Relaxed structures from a DFT study of the gas-phase oxidative addition Ir(C2H4)(acac) + H2O → IrH(C2H4)(acac)(OH); acac: acetylacetonate

They can include metastable forms and fragments. Learned potentials proposed many of the starting structures.

A free molecule (7 C, 13 H, 1 Ir and 3 O atoms, singlet), relaxed in ωB97X-D3(BJ):
24
pbc="F F F"
Ir 1.35 -0.083 -0.45
C 2.673 -1.547 0.313
H 2.145 -2.203 1.012
H 3.539 -1.007 0.713
C 2.552 -1.741 -1.069
H 3.31 -1.341 -1.749
H 1.951 -2.571 -1.451
C -1.68 2.971 -0.36
H -1.606 3.245 -1.424
H -2.733 2.975 -0.052
H -1.127 3.732 0.212
C -1.022 1.629 -0.153
O 0.209 1.595 -0.515
C -1.758 0.579 0.406
H -2.797 0.794 0.653
C -1.282 -0.707 0.756
C -2.21 -1.66 1.472
H -3.234 -1.272 1.547
H -1.819 -1.843 2.485
H -2.217 -2.625 0.943
O -0.118 -1.159 0.549
H 0.546 -0.695 -1.602
O 2.836 1.029 -1.015
H 2.492 1.907 -1.222

The reactants' complex (7 C, 13 H, 1 Ir and 3 O atoms, singlet), relaxed in ωB97X-D3(BJ):
24
pbc="F F F"
Ir 1.142 0.51 -0.405
C 1.598 2.5 -0.776
H 0.783 3.169 -0.475
H 2.582 2.793 -0.385
C 1.506 1.787 -2.006
H 0.622 1.913 -2.644
H 2.42 1.555 -2.572
C -0.308 -2.894 1.821
H 0.305 -2.761 2.726
H 0.162 -3.688 1.22
H -1.319 -3.209 2.111
C -0.306 -1.608 1.03
O 0.86 -1.207 0.669
C -1.515 -0.964 0.755
H -2.419 -1.44 1.136
C -1.7 0.243 0.039
C -3.097 0.79 -0.135
H -3.866 0.099 0.233
H -3.179 1.743 0.411
H -3.274 1.005 -1.2
O -0.792 0.955 -0.488
O 3.197 -0.058 -0.255
H 3.14 -0.842 0.317
H 3.455 -0.393 -1.126
